Relaxed crystal structures

TiSn9O20 (C2/m), relaxed in r2SCAN:
{"group": "C2/m", "cell": {"a": 14.379, "b": 6.705, "c": 7.425, "beta": 92.48}, "sites": [["Ti", "2a", 0, 0, 0], ["Sn", "2c", 0, 0, 0.5], ["Sn", "4i", 0.1976, 0, 0.1988], ["Sn", "4i", 0.1994, 0, 0.7015], ["Sn", "4i", 0.3992, 0, 0.4013], ["Sn", "4i", 0.4012, 0, 0.9022], ["O", "4g", 0, 0.2987, 0], ["O", "4i", 0.0565, 0, 0.2469], ["O", "4i", 0.1329, 0, 0.9428], ["O", "4i", 0.2599, 0, 0.4554], ["O", "4i", 0.338, 0, 0.1451], ["O", "4i", 0.4618, 0, 0.6567], ["O", "8j", 0.1009, 0.1946, 0.5952], ["O", "8j", 0.1999, 0.3056, 0.1976]]}

La4Ti3O12 (R-3), relaxed in PBEsol:
{"group": "R-3", "cell": {"a": 5.53, "c": 25.952}, "sites": [["La", "6c", 0, 0, 0.1339], ["La", "6c", 0, 0, 0.2875], ["Ti", "3a", 0, 0, 0], ["Ti", "6c", 0, 0, 0.4247], ["O", "18f", -0.0002, 0.4402, 0.2919], ["O", "18f", 0.0078, 0.5719, 0.8775]]}

Ti2SnO6 (P-31m), relaxed in r2SCAN:
{"group": "P-31m", "cell": {"a": 5.012, "c": 4.449}, "sites": [["Ti", "2c", "1/3", "2/3", 0], ["Sn", "1b", 0, 0, 0.5], ["O", "6k", 0.3435, 0, 0.2356]]}

Ti2SnO6 (P42/mnm), relaxed in r2SCAN:
{"group": "P4_2/mnm", "cell": {"a": 4.653, "c": 9.114}, "sites": [["Sn", "2a", 0, 0, 0], ["Ti", "4e", 0, 0, 0.3342], ["O", "4f", 0.3121, 0.3121, 0], ["O", "8j", 0.2999, 0.2999, 0.3267]]}
